Relaxed structures from a DFT study of the I2 stacking fault on (0001) in a random wurtzite Al0.833B0.167N alloy

They can include metastable forms and reference structures, such as a clean host or a free molecule. Learned potentials proposed many of the starting structures, and made any amorphous part.

The alloy (Al60B12N72), relaxed in r2SCAN:
144
Lattice="9.0563 -5.2287 0 0 10.4573 0 0 1.7429 14.6745" pbc="T T T"
Al 4.488 0.778 0.227
Al 0.055 3.471 0.231
Al 3.03 3.509 0.245
Al 1.589 6.185 0.226
Al 1.601 0.739 0.335
Al 7.487 0.852 0.334
Al 6.026 3.494 0.267
Al 7.571 6.106 0.302
Al 4.466 6.319 0.306
Al 0.087 8.7 0.32
B 6.285 -1.89 0.422
N 6.056 -1.74 1.929
N 4.559 0.828 2.076
N 3.045 3.431 2.125
N 0.076 3.47 2.109
N 6.042 3.495 2.11
N 1.571 0.606 2.22
N 7.578 0.926 2.192
N 7.516 6.09 2.163
N 1.697 6.183 2.153
N 4.329 6.258 2.193
N 0.164 8.807 2.209
N 2.85 8.59 2.459
Al 4.448 -0.911 2.662
Al 7.576 -0.868 2.687
Al 0.051 1.658 2.723
Al 1.591 4.38 2.742
Al 4.534 4.398 2.728
Al 0.109 7.014 2.745
Al 5.981 6.998 2.721
Al 3.067 1.65 2.758
Al 5.993 1.766 2.816
Al 7.556 4.327 2.767
B 2.963 7.034 2.789
B 1.529 9.456 2.811
N 3.034 6.905 4.432
N 1.414 9.556 4.434
N 9.054 -3.545 4.586
N 7.557 -0.87 4.551
N 4.569 -0.644 4.598
N 3.198 1.64 4.645
N 9.053 1.727 4.606
N 7.332 4.226 4.642
N 1.605 4.285 4.61
N 4.719 4.274 4.614
N 6.023 7.015 4.595
N 5.875 1.841 4.733
Al 3.011 8.726 4.963
Al 1.564 0.819 5.129
Al 6.016 -1.675 5.19
B 4.528 0.93 5.202
Al 7.481 0.903 5.159
Al 3.181 3.423 5.227
Al 0.022 3.456 5.159
Al 8.963 3.485 5.195
B 5.993 3.572 5.24
Al 4.539 6.043 5.167
Al 7.506 6.028 5.206
Al 1.531 6.07 5.168
N 4.519 0.888 6.818
N 6.023 3.692 6.949
N 2.969 8.657 6.899
N 1.533 0.862 6.992
N 7.526 0.888 7.014
N 0.016 3.455 7.023
N 1.49 6.069 7.044
N 6.016 -1.774 7.056
N 3.246 3.546 7.109
N 8.862 3.597 7.087
N 4.52 5.909 7.061
N 7.554 5.931 7.101
Al 4.455 -0.844 7.524
Al 6.002 1.858 7.456
Al 7.552 -0.86 7.622
Al 0.022 1.705 7.635
Al 3.041 1.723 7.635
Al 9.027 1.775 7.615
Al 1.577 4.294 7.646
B 4.566 4.383 7.589
B 7.512 4.409 7.591
Al 3.029 6.921 7.597
Al 6.023 6.899 7.625
Al 1.49 9.573 7.608
N 7.552 4.39 9.239
N 4.527 4.351 9.255
N 4.319 -0.721 9.446
N 5.984 1.79 9.356
N 7.552 -0.819 9.502
N 0.146 1.824 9.533
N 1.537 4.112 9.546
N 3.034 6.947 9.465
N 0.052 6.982 9.495
N 6.03 7.046 9.498
N 1.655 9.635 9.505
N 2.85 1.614 9.57
B 2.95 -0.052 10.047
Al 5.971 0.059 10.004
Al 4.432 2.598 9.981
Al 7.531 2.637 9.982
Al 6.017 5.239 9.964
Al 0.04 10.467 9.997
Al 7.59 -2.572 10.096
B 1.5 2.525 10.074
Al 0.076 5.214 10.127
Al 3.012 5.183 10.052
Al 1.576 7.855 10.139
Al 4.473 7.948 10.081
N 2.98 -0.212 11.71
N 1.498 2.565 11.713
N 6.039 0.054 11.873
N 4.47 2.626 11.857
N 7.549 2.628 11.884
N 9.013 5.179 11.867
N 5.955 5.271 11.868
N 7.524 -2.552 11.977
N 2.862 5.337 11.978
N 0.187 5.368 12.045
N 1.674 7.782 12.044
N 4.372 8.005 11.991
Al 1.525 0.798 12.362
Al 4.448 0.818 12.432
B 3.016 8.727 12.429
Al 7.553 0.884 12.543
Al 0.071 3.505 12.513
Al 2.948 3.508 12.47
Al 6 3.494 12.472
Al 7.525 6.104 12.503
Al 4.434 6.206 12.527
Al 0.046 8.667 12.532
Al 5.992 -1.641 12.572
B 1.58 6.154 12.559
N 3.01 8.955 14.114
N 1.538 6.161 14.19
N 1.675 0.735 14.275
N 4.259 0.764 14.298
N 3 3.49 14.334
N 5.997 3.462 14.328
B 3.01 0.009 14.425
N 0.087 3.417 14.386
N 9.029 3.45 14.401
N 7.589 6.092 14.37
N 4.538 6.246 14.392
N 6.082 -1.527 14.478
N 7.385 0.747 14.466

The alloy (Al60B12N72), relaxed in r2SCAN:
144
Lattice="9.0563 -5.2287 0 0 10.4573 0 1.5094 -0.8714 14.6615" pbc="T T T"
Al 9.065 -1.755 0.227
Al 1.599 6.173 0.238
Al 7.552 -4.325 0.306
B 6.048 -1.812 0.35
Al 1.604 0.756 0.348
Al 4.518 0.79 0.251
Al 7.5 0.859 0.326
Al 3.018 3.497 0.253
Al 6.037 3.505 0.273
Al 4.471 6.276 0.307
Al 0.123 8.716 0.32
N 5.998 -1.729 1.935
N 9.117 -1.756 2.109
N 4.55 0.843 2.093
N 3.031 3.431 2.132
N 6.036 3.505 2.114
N 1.562 0.619 2.231
N 7.572 0.932 2.189
N 9.22 3.59 2.209
N 7.506 6.104 2.166
N 1.691 6.183 2.16
N 4.318 6.247 2.191
N 2.842 8.593 2.388
Al 9.093 -3.561 2.728
Al 5.964 -3.442 2.707
Al 4.434 -0.902 2.675
Al 7.54 -0.875 2.659
Al 9.156 1.791 2.74
Al 1.576 4.382 2.744
Al 4.525 4.397 2.732
Al 3.059 1.657 2.775
Al 5.991 1.775 2.817
Al 7.55 4.339 2.762
B 2.962 7.037 2.774
B 1.523 9.461 2.799
N 3.035 6.937 4.417
N 1.426 9.554 4.429
N 7.545 -0.865 4.538
N 9.042 -3.541 4.595
N 6.009 -3.439 4.584
N 4.552 -0.642 4.6
N 9.048 1.74 4.603
N 7.325 4.228 4.64
N 1.604 4.301 4.615
N 4.712 4.272 4.615
N 3.194 1.638 4.664
N 5.87 1.846 4.736
Al 3.01 -1.719 5.01
Al 1.554 0.823 5.128
Al 7.478 0.908 5.149
Al 9.071 -1.76 5.152
Al 6.006 -1.673 5.178
B 4.528 0.907 5.212
Al 3.176 3.427 5.229
Al 8.959 3.498 5.19
B 5.985 3.558 5.234
Al 4.529 6.047 5.157
Al 7.48 6.032 5.2
Al 1.537 6.098 5.157
N 4.538 0.844 6.836
N 2.964 8.67 6.928
N 6.017 -1.784 7.036
N 9.086 -1.752 7.019
N 1.525 0.878 6.992
N 7.529 0.896 7.003
N 6.016 3.68 6.96
N 1.509 6.125 7.032
N 3.249 3.539 7.11
N 8.85 3.626 7.088
N 4.504 5.899 7.051
N 7.511 5.938 7.098
Al 6.003 1.837 7.481
Al 9.043 -3.521 7.602
Al 4.467 -0.897 7.599
Al 7.543 -0.857 7.594
Al 3.074 1.704 7.598
Al 9.023 1.8 7.591
Al 1.595 4.353 7.608
B 4.579 4.367 7.585
B 7.486 4.422 7.592
Al 3.056 6.942 7.631
Al 5.978 6.906 7.627
Al 1.483 9.598 7.619
N 4.554 4.328 9.244
N 7.516 4.407 9.262
N 5.993 1.73 9.399
N 9.049 -3.453 9.482
N 5.844 -3.359 9.505
N 1.657 -0.792 9.515
N 7.526 -0.834 9.457
N 3.038 1.494 9.505
N 9.1 1.789 9.464
N 1.575 4.352 9.491
N 3.187 7.03 9.529
N 4.347 -0.972 9.553
Al 9.068 -5.221 10.021
Al 7.492 -2.581 10.047
Al 5.936 -0.036 10.03
Al 4.482 2.597 10.02
Al 7.514 2.649 9.977
Al 5.983 5.281 9.992
B 3.015 -0.086 10.054
Al 9.079 0.011 10.06
Al 1.573 2.58 10.11
Al 3.12 5.223 10.078
B 4.482 7.77 10.073
Al 1.595 7.876 10.069
N 3.014 -0.046 11.703
N 4.519 7.634 11.732
N 9.018 -5.194 11.914
N 7.568 -2.586 11.896
N 5.986 -0.02 11.91
N 9.081 0.011 11.936
N 4.355 2.734 11.948
N 7.468 2.68 11.876
N 5.879 5.356 11.927
N 1.517 7.814 11.93
N 1.69 2.742 12.027
N 3.206 5.164 12.004
B 4.54 6.101 12.399
Al 3.085 8.654 12.397
Al 7.495 -4.296 12.548
Al 5.997 -1.821 12.468
Al 1.566 0.878 12.481
Al 4.458 0.899 12.457
Al 7.52 0.888 12.478
B 3.085 3.529 12.542
Al 9.051 3.487 12.509
Al 5.935 3.581 12.516
Al 1.589 6.055 12.538
Al 9.068 -1.737 12.564
N 4.544 6.32 14.12
N 3.034 3.537 14.175
N 3.286 -1.868 14.302
N 4.527 0.859 14.324
N 7.518 0.868 14.33
N 7.556 -4.163 14.447
N 5.949 -1.935 14.395
N 1.591 0.799 14.361
N 9.116 3.493 14.373
N 6.037 3.607 14.379
N 1.509 6.077 14.405
B 4.591 -2.651 14.531
N 8.855 -1.848 14.454

The alloy (Al60B12N72), relaxed in r2SCAN:
144
Lattice="9.0563 -5.2287 0 0 10.4573 0 -1.5094 -0.8714 14.6619" pbc="T T T"
Al 0.001 3.471 0.226
Al 1.589 6.176 0.231
Al 7.553 -4.325 0.305
Al 1.597 0.748 0.348
Al 4.515 0.786 0.256
Al 7.492 0.861 0.323
Al 3.015 3.49 0.255
Al 6.036 3.505 0.27
Al 4.472 6.279 0.305
Al 0.117 8.718 0.315
B 6.049 -1.811 0.35
N 6.001 -1.729 1.938
N 4.552 0.841 2.101
N 3.033 3.429 2.136
N 0.058 3.465 2.105
N 6.037 3.503 2.111
N 7.509 -4.356 2.165
N 1.563 0.613 2.228
N 7.57 0.927 2.184
N 1.689 6.182 2.156
N 4.319 6.25 2.19
N 0.163 8.817 2.202
N 2.843 -1.864 2.385
Al 5.966 -3.445 2.705
Al 4.437 -0.904 2.681
Al 7.546 -0.877 2.663
Al 0.042 1.662 2.73
Al 1.571 4.377 2.738
Al 4.527 4.401 2.729
Al 0.096 7.017 2.73
B 1.523 -0.996 2.796
Al 3.057 1.655 2.777
Al 5.996 1.774 2.818
Al 7.551 4.335 2.756
B 2.962 7.037 2.77
N 1.423 -0.909 4.423
N 3.033 6.936 4.417
N 7.562 -0.87 4.543
N 6.017 -3.446 4.583
N 4.559 -0.645 4.613
N 0 1.674 4.595
N 7.327 4.223 4.631
N 1.595 4.292 4.609
N 4.72 4.286 4.617
N -0.015 6.961 4.587
N 3.193 1.646 4.668
N 5.881 1.849 4.739
Al 3.005 -1.718 5.011
Al 1.562 0.805 5.148
Al 1.525 6.09 5.135
Al 7.494 -4.436 5.187
Al 6.025 -1.681 5.169
B 4.54 0.938 5.211
Al 7.487 0.898 5.166
Al 0.02 3.445 5.171
Al 3.179 3.444 5.216
B 5.994 3.573 5.232
Al 4.528 6.061 5.169
Al -0.1 8.711 5.179
N 4.551 0.895 6.814
N 2.952 -1.763 6.931
N 6.048 -1.791 7.023
N 1.546 0.829 7.023
N 7.545 0.874 7.033
N 6.02 3.705 6.983
N 1.483 6.103 6.996
N 7.54 -4.551 7.073
N 0.038 3.409 7.051
N 3.253 3.584 7.089
N 4.493 5.949 7.079
N -0.225 8.813 7.067
Al 4.5 -0.852 7.493
Al 6.029 1.863 7.475
Al 6.032 -3.563 7.616
Al 7.572 -0.888 7.626
Al -0.001 1.625 7.646
Al 3.073 1.756 7.567
Al 1.583 4.342 7.599
B 4.57 4.417 7.593
B 7.544 4.419 7.593
Al -0.015 7.007 7.631
Al 2.982 6.968 7.614
Al 1.42 -0.918 7.665
N 4.545 4.427 9.266
N 7.673 4.438 9.327
N 4.49 -0.82 9.385
N 6.057 1.803 9.382
N 6.04 -3.436 9.484
N 7.606 -0.862 9.505
N 0.012 1.492 9.541
N 2.998 1.719 9.455
N 1.529 4.316 9.469
N 0.161 7.03 9.53
N 2.833 7.108 9.5
N 1.334 -1 9.581
Al 4.481 -2.561 10.027
B -0.019 -0.088 10.011
Al 2.92 -0.052 10.045
Al 6.038 0.036 10.017
Al 4.514 2.67 9.98
Al 7.61 2.671 9.99
Al 6.086 5.244 9.981
Al 2.996 5.299 10.04
Al 7.608 -2.632 10.127
Al 1.468 2.567 10.098
Al 0.079 5.241 10.143
B 1.454 7.776 10.078
N -0.034 -0.064 11.674
N 1.496 7.625 11.739
N 4.55 -2.575 11.882
N 2.959 -0.031 11.919
N 6.044 0.024 11.905
N 7.536 2.594 11.873
N 4.448 2.689 11.878
N 6.011 5.269 11.888
N 7.724 -2.477 12.041
N 1.331 2.711 12.004
N 0.174 5.173 12.05
N 2.874 5.366 11.964
B 1.52 6.105 12.424
Al 0.049 8.642 12.376
Al 7.598 -4.348 12.475
Al 2.974 -1.831 12.473
Al 7.605 0.842 12.526
Al 1.421 0.873 12.468
Al 4.49 0.894 12.475
Al 6.031 3.497 12.494
Al 2.914 3.582 12.531
Al 4.493 6.171 12.545
Al 6.043 -1.72 12.556
B 0.058 3.525 12.573
N 1.522 6.322 14.13
N 0.007 3.534 14.194
N 1.5 0.846 14.333
N 4.492 0.868 14.328
N 0.256 8.586 14.288
N 4.543 -4.159 14.445
N 2.925 -1.937 14.399
N 5.831 -1.844 14.449
N -1.43 0.798 14.355
N 7.533 0.855 14.395
N 6.095 3.496 14.362
N 3.015 3.606 14.391
B 1.565 7.806 14.535

The alloy (Al60B12N72), relaxed in r2SCAN:
144
Lattice="9.0563 -5.2287 0 0 10.4573 0 1.5094 0.8714 14.6597" pbc="T T T"
Al 7.548 -4.314 0.305
B 6.02 -1.812 0.349
Al 9.048 -1.753 0.254
Al 1.607 0.766 0.33
Al 4.534 0.796 0.279
Al 7.5 0.864 0.317
Al 3.01 3.509 0.263
Al 6.048 3.518 0.257
Al 1.563 6.169 0.254
Al 4.446 6.275 0.305
Al 0.113 8.723 0.332
N 5.996 -1.734 1.944
N 9.111 -1.759 2.124
N 4.56 0.847 2.112
N 3.027 3.438 2.142
N 6.042 3.507 2.105
N 1.564 0.621 2.219
N 7.573 0.929 2.184
N 9.212 3.586 2.214
N 7.505 6.1 2.166
N 1.676 6.18 2.172
N 4.311 6.244 2.192
N 2.84 8.591 2.383
Al 9.095 -3.567 2.728
Al 4.436 -0.904 2.677
Al 7.534 -0.878 2.667
Al 4.527 4.398 2.733
Al 5.961 7.009 2.707
Al 3.059 1.66 2.77
Al 5.999 1.779 2.826
Al 9.147 1.791 2.75
Al 7.55 4.338 2.771
Al 1.568 4.38 2.757
B 2.958 7.032 2.774
B 1.52 9.46 2.794
N 3.031 6.933 4.413
N 1.424 9.55 4.414
N 7.547 -0.877 4.55
N 9.052 -3.55 4.592
N 4.555 -0.647 4.607
N 9.037 1.733 4.609
N 7.332 4.22 4.649
N 1.593 4.295 4.629
N 4.716 4.276 4.622
N 6.015 7.003 4.589
N 3.197 1.644 4.658
N 5.874 1.838 4.747
Al 3.006 8.738 4.996
Al 1.565 0.812 5.121
Al 9.068 -1.781 5.171
Al 6.008 -1.691 5.183
B 4.523 0.916 5.209
Al 7.477 0.891 5.165
Al 3.175 3.432 5.227
Al 8.971 3.49 5.2
Al 7.498 6.023 5.202
Al 1.529 6.097 5.151
Al 4.524 6.052 5.165
B 5.99 3.564 5.251
N 4.522 0.862 6.837
N 2.962 8.684 6.897
N 6.013 -1.825 7.045
N 1.559 0.853 6.975
N 7.524 0.853 7.026
N 6.019 3.679 6.961
N 1.491 6.131 7.017
N 9.081 -1.802 7.052
N 3.233 3.571 7.108
N 8.885 3.602 7.1
N 4.482 5.925 7.069
N 7.562 5.909 7.095
Al 4.469 -0.892 7.54
Al 6 1.829 7.462
Al 9.105 -3.585 7.637
Al 7.532 -0.911 7.621
Al 3.05 1.749 7.602
Al 9.009 1.777 7.613
Al 1.566 4.371 7.596
B 4.538 4.411 7.602
B 7.536 4.395 7.604
Al 6.023 6.841 7.626
Al 3.009 6.987 7.627
Al 1.52 9.6 7.66
N 7.566 4.34 9.224
N 4.506 4.412 9.244
N 5.961 1.725 9.358
N 9.273 -3.649 9.526
N 4.35 -0.959 9.463
N 7.508 -0.944 9.49
N 2.87 1.683 9.513
N 9.05 1.747 9.482
N 1.503 4.402 9.455
N 6.047 6.917 9.481
N 2.984 7.218 9.509
N 1.704 9.673 9.582
Al 6.025 3.517 9.887
Al 5.937 -1.795 10.046
Al 9.089 -1.81 10.043
Al 4.458 0.839 10.018
Al 7.502 0.854 10.01
Al 3.021 3.525 10.009
Al 9.124 3.533 9.98
Al 7.604 6.052 10.01
B 1.598 0.852 10.076
Al 1.529 6.143 10.101
Al 4.459 6.159 10.067
B 3.058 8.754 10.057
N 1.59 0.89 11.718
N 6.043 3.573 11.793
N 3.171 8.644 11.756
N 5.83 -1.876 11.932
N 9.039 -1.768 11.917
N 7.524 0.837 11.9
N 4.56 0.921 11.876
N 9.109 3.484 11.857
N 3.063 3.753 11.924
N 7.549 6.106 11.898
N 1.638 6.011 12.008
N 4.35 6.231 12.004
Al 3.083 -0.044 12.393
Al 7.545 2.638 12.438
Al 9.117 5.255 12.445
B 4.458 7.872 12.393
Al 7.486 -2.6 12.532
Al 6.001 -0.07 12.516
Al 1.579 2.656 12.457
Al 4.54 2.7 12.465
B 3.001 5.323 12.525
Al 5.963 5.32 12.487
Al 1.6 7.827 12.476
Al 9.048 -0.03 12.551
N 4.49 8.05 14.142
N 3.005 5.276 14.176
N 3.254 -0.132 14.307
N 1.585 2.557 14.347
N 4.557 2.612 14.334
N 7.521 2.617 14.303
N 9.135 5.258 14.331
N 7.536 -2.424 14.44
N 5.946 -0.196 14.433
N 6.03 5.346 14.364
N 1.498 7.844 14.363
N 8.847 -0.103 14.452
B 4.559 9.537 14.556

The alloy (Al60B12N72), relaxed in r2SCAN:
144
Lattice="9.0563 -5.2287 0 0 10.4573 0 -1.5094 0.8714 14.6667" pbc="T T T"
Al 1.59 6.18 0.245
Al 7.542 -4.318 0.303
B 6.041 -1.817 0.327
Al 1.618 0.767 0.34
Al 4.548 0.784 0.254
Al 7.513 0.859 0.327
Al -0.001 3.481 0.272
Al 3.013 3.493 0.252
Al 6.048 3.506 0.269
Al 4.468 6.269 0.309
Al 0.126 8.728 0.324
N 5.992 -1.737 1.928
N 4.557 0.84 2.093
N 3.025 3.43 2.133
N 0.053 3.476 2.136
N 6.037 3.501 2.113
N 1.565 0.622 2.225
N 7.571 0.928 2.189
N 7.497 6.1 2.165
N 1.684 6.184 2.165
N 4.315 6.243 2.195
N 0.16 8.818 2.208
N 2.844 8.592 2.41
Al 4.436 -0.906 2.678
Al 7.528 -0.879 2.669
Al 0.034 1.663 2.723
Al 4.523 4.395 2.735
Al 0.093 7.021 2.742
Al 5.959 7.011 2.714
Al 3.061 1.656 2.771
Al 5.994 1.774 2.821
Al 7.547 4.337 2.767
Al 1.571 4.382 2.753
B 2.96 7.035 2.78
B 1.523 9.458 2.8
N 3.031 6.929 4.419
N 1.417 9.551 4.417
N 7.539 -0.876 4.549
N 6.01 -3.449 4.597
N 4.554 -0.641 4.606
N -0.013 1.683 4.587
N 7.324 4.22 4.646
N 1.592 4.298 4.623
N 4.709 4.275 4.625
N -0.023 6.963 4.6
N 3.194 1.642 4.66
N 5.866 1.842 4.742
Al 3.003 -1.719 4.992
Al 1.555 0.815 5.115
Al 1.523 6.099 5.148
Al 6.001 -1.684 5.192
B 4.521 0.912 5.212
Al 7.47 0.895 5.156
Al 3.168 3.433 5.23
Al 0.009 3.454 5.165
B 5.982 3.551 5.244
Al 7.496 6.023 5.202
Al 4.52 6.051 5.174
Al -0.094 8.719 5.192
N 4.518 0.852 6.846
N 2.952 8.684 6.9
N 1.541 0.859 6.966
N 7.51 0.86 7.01
N 0.025 3.446 7.046
N 6.009 3.669 6.968
N 1.477 6.14 7.01
N 6.004 -1.812 7.054
N 3.226 3.568 7.111
N 4.481 5.926 7.082
N 7.564 5.913 7.097
N -0.188 8.834 7.086
Al 5.993 1.815 7.486
Al 1.496 -0.855 7.641
Al 4.451 -0.901 7.571
Al 7.532 -0.895 7.615
Al 0.046 1.672 7.639
Al 3.042 1.738 7.585
Al 1.566 4.389 7.603
B 4.555 4.393 7.599
B 7.54 4.398 7.604
Al 6.027 6.852 7.618
Al -0.068 7.011 7.599
Al 2.993 6.986 7.632
N 7.573 4.349 9.236
N 4.531 4.381 9.231
N 5.959 1.687 9.399
N 4.314 -0.994 9.516
N 7.521 -0.92 9.475
N 1.659 -0.781 9.548
N 0.219 1.648 9.535
N 2.867 1.655 9.482
N 1.528 4.447 9.469
N 6.068 6.938 9.468
N -0.049 6.992 9.455
N 2.957 7.201 9.521
Al 6.047 3.488 9.895
Al 7.625 -4.384 9.991
Al 5.965 -1.775 10.049
Al 4.435 0.803 10.041
Al 3.026 3.486 9.959
Al 4.488 6.135 9.999
Al 0.063 8.751 9.991
Al 7.521 0.842 10.072
B 1.58 0.881 10.061
Al 0.047 3.509 10.076
Al 1.465 6.198 10.125
B 2.945 8.738 10.069
N 1.555 0.918 11.688
N 6.117 3.477 11.803
N 3.056 3.557 11.845
N 2.831 8.609 11.76
N 7.629 -4.358 11.881
N 6.014 -1.772 11.924
N 4.534 0.835 11.909
N 4.511 6.104 11.89
N 0.153 8.637 11.896
N 7.67 0.77 12.003
N 0.036 3.738 11.973
N 1.344 6.249 12.037
Al 2.985 -0.072 12.419
Al 0.11 -0.023 12.417
Al 4.56 2.629 12.446
Al 1.533 2.673 12.438
B 1.45 7.87 12.395
Al 7.604 -2.569 12.51
Al 7.631 2.579 12.499
Al 6.074 5.236 12.467
B -0.024 5.314 12.543
Al 2.944 5.31 12.512
Al 4.443 7.868 12.494
Al 6.037 -0.041 12.568
N 1.526 8.057 14.129
N -0.01 5.28 14.188
N 0.276 -0.122 14.317
N 1.547 2.589 14.312
N 4.526 2.611 14.309
N 6.106 5.245 14.349
N 4.52 -2.423 14.419
N 2.94 -0.19 14.368
N -1.433 2.564 14.392
N 7.546 2.612 14.38
N 3.017 5.337 14.383
B 1.58 -0.911 14.514
N 5.842 -0.107 14.463

The alloy (Al60B12N72), relaxed in r2SCAN:
144
Lattice="9.0563 -5.2287 0 0 10.4573 0 0 -1.7429 14.6611" pbc="T T T"
Al 3.022 3.491 0.235
Al 7.556 -4.315 0.3
B 6.057 -1.823 0.338
Al 1.603 0.769 0.331
Al 4.522 0.785 0.262
Al 7.499 0.85 0.341
Al 0.004 3.48 0.254
Al 6.047 3.507 0.277
Al 1.581 6.154 0.254
Al 4.468 6.272 0.317
Al 0.117 8.718 0.33
N 6 -1.738 1.931
N 4.552 0.84 2.1
N 3.03 3.43 2.121
N 0.058 3.474 2.124
N 6.041 3.501 2.119
N 7.506 -4.358 2.162
N 1.562 0.621 2.218
N 7.57 0.922 2.201
N 1.684 6.174 2.172
N 4.32 6.241 2.2
N 0.159 8.813 2.213
N 2.844 -1.869 2.395
Al 5.965 -3.449 2.714
Al 4.439 -0.908 2.675
Al 7.536 -0.882 2.675
Al 0.038 1.662 2.725
Al 4.526 4.394 2.734
Al 0.094 7.015 2.748
B 1.521 -1 2.796
Al 3.057 1.656 2.766
Al 5.993 1.772 2.826
Al 7.551 4.337 2.771
Al 1.575 4.375 2.752
B 2.963 7.031 2.779
N 1.424 -0.905 4.414
N 3.035 6.933 4.42
N 6.015 -3.451 4.597
N 9.049 -3.55 4.588
N 7.547 -0.879 4.554
N 4.56 -0.644 4.607
N 9.039 1.735 4.609
N 7.331 4.222 4.65
N 1.596 4.295 4.621
N 4.714 4.275 4.622
N 3.198 1.643 4.653
N 5.873 1.84 4.747
Al 3.007 -1.715 4.994
Al 1.564 0.815 5.118
Al 1.53 6.096 5.149
Al 7.498 -4.434 5.206
Al 6.009 -1.687 5.193
B 4.524 0.919 5.211
Al 7.478 0.892 5.164
Al 0.014 3.448 5.165
Al 3.174 3.431 5.223
Al 8.971 3.494 5.198
B 5.988 3.558 5.248
Al 4.524 6.049 5.172
N 4.519 0.868 6.839
N 2.958 -1.757 6.898
N 1.554 0.867 6.97
N 7.526 0.857 7.027
N 0.029 3.432 7.04
N 6.017 3.675 6.962
N 1.492 6.133 7.015
N 7.557 -4.544 7.101
N 6.016 -1.815 7.058
N 3.23 3.57 7.097
N 8.88 3.613 7.097
N 4.481 5.922 7.082
Al 4.467 -0.881 7.549
Al 6.001 1.827 7.47
Al 6.02 -3.609 7.629
Al 7.55 -0.907 7.625
Al 0.044 1.657 7.635
Al 3.046 1.755 7.603
Al 9.011 1.789 7.601
Al 1.569 4.371 7.593
B 4.531 4.388 7.602
B 7.523 4.395 7.605
Al 3.007 7.001 7.619
Al 1.511 -0.838 7.662
N 7.549 4.339 9.229
N 4.49 4.366 9.247
N 5.967 1.712 9.368
N 6.036 -3.531 9.488
N 4.352 -0.939 9.47
N 7.551 -0.941 9.496
N 0.201 1.602 9.525
N 2.857 1.696 9.512
N 1.502 4.404 9.45
N 0.003 7.003 9.465
N 2.989 7.234 9.497
N 1.681 -0.739 9.583
Al 6.019 3.497 9.91
Al 7.592 -4.407 10.003
Al 5.966 -1.771 10.034
Al 4.448 0.85 10.03
Al 7.53 0.862 10.004
Al 4.449 6.109 10.001
Al 0.062 8.783 9.981
B 3.018 -1.643 10.056
B 1.57 0.947 10.095
Al 0.063 3.413 10.09
Al 2.979 3.502 10.056
Al 1.536 6.156 10.053
N 3.036 -1.692 11.687
N 1.548 1.105 11.782
N 6.027 3.513 11.831
N 7.531 -4.391 11.885
N 6.012 -1.785 11.917
N 7.599 0.846 11.885
N 4.541 0.937 11.888
N 1.66 6.015 11.938
N 4.314 5.954 11.9
N 0.05 8.741 11.869
N 0.136 3.378 11.999
N 2.862 3.623 12.002
Al 3.002 0.062 12.406
Al 1.587 7.829 12.415
Al 4.463 -2.68 12.456
Al 7.538 -2.657 12.544
Al 6.039 0.003 12.484
Al 0.076 0.065 12.458
Al 7.571 2.628 12.464
B 1.505 2.704 12.476
Al 4.466 2.705 12.495
Al 0.074 5.183 12.524
B 2.955 5.249 12.454
Al 5.973 5.25 12.507
N 1.511 2.641 14.141
N 3.011 5.426 14.166
N 3.033 -0.023 14.289
N 6.017 -0.01 14.338
N 7.611 2.634 14.347
N 1.761 7.719 14.317
N 6.039 -5.038 14.425
N 4.419 -2.801 14.388
N 7.349 -2.725 14.448
N 0.08 -0.039 14.352
N 9.046 -0.022 14.4
N 4.536 2.733 14.37
B 3.063 6.926 14.546
